Relaxed structures: R-3m Sb2Te3(0001) on P-3m1 Ge2As2Te5(0001)

1 cell of Sb2Te3(0001) on 1 of Ge2As2Te5(0001), with [11-20] along [11-20]; the film is strained by −4.0% and −4.0% in the plane and +4.2% along its normal. The learned potential PET-MAD placed the film on the substrate, for up to three pairs of terminations. DFT then relaxed up to 6 Å on each side of the interface, with the rest of the substrate held and the rest of the film rigid, and the same atoms of each slab alone.

The interface (4 As, 4 Ge, 6 Sb and 19 Te atoms), relaxed in r2SCAN+rVV10:
33
Lattice="4.111 0 0 -2.0555 3.5602 0 0 0 76.8" pbc="T T F"
Te 2.057 1.187 6.9
As 0.001 0.002 8.465
Te 0.004 2.375 10.291
Ge 2.055 1.187 11.989
Te 0 0 13.762
Ge 0 2.373 15.536
Te 2.055 1.187 17.237
As 0 0 19.103
Te 0 2.373 20.637
Te 2.055 1.187 23.773
As 0 0 25.307
Te 0 2.373 27.173
Ge 2.055 1.187 28.874
Te 0 0 30.648
Ge 0 2.373 32.421
Te 2.066 1.185 34.137
As 4.105 0.003 35.983
Te 0.009 2.373 37.529
Te 2.048 1.235 40.633
Sb -0.007 0.05 42.403
Te -0.002 2.419 44.457
Sb 2.059 1.23 46.509
Te 0.003 0.044 48.28
Te 0.003 2.417 51.436
Sb 2.06 1.23 53.205
Te 0.002 0.043 55.266
Sb 0.004 2.417 57.322
Te 2.058 1.231 59.093
Te 0.003 0.044 62.248
Sb 0.005 2.416 64.017
Te 2.058 1.231 66.07
Sb 0.004 0.045 68.126
Te 0.001 2.415 69.893

The strained slab of R-3m Sb2Te3(0001) alone (6 Sb and 9 Te atoms), relaxed in r2SCAN+rVV10:
15
Lattice="4.111 0 0 -2.0555 3.5602 0 0 0 43.2" pbc="T T F"
Te 2.053 1.241 6.972
Sb 0.002 0.055 8.741
Te -0.003 2.428 10.797
Sb 2.052 1.239 12.845
Te -0.005 0.052 14.616
Te -0.005 2.425 17.771
Sb 2.053 1.238 19.54
Te -0.005 0.052 21.601
Sb -0.004 2.425 23.657
Te 2.05 1.239 25.428
Te -0.005 0.052 28.584
Sb -0.003 2.425 30.353
Te 2.05 1.239 32.405
Sb -0.004 0.053 34.461
Te -0.006 2.424 36.228
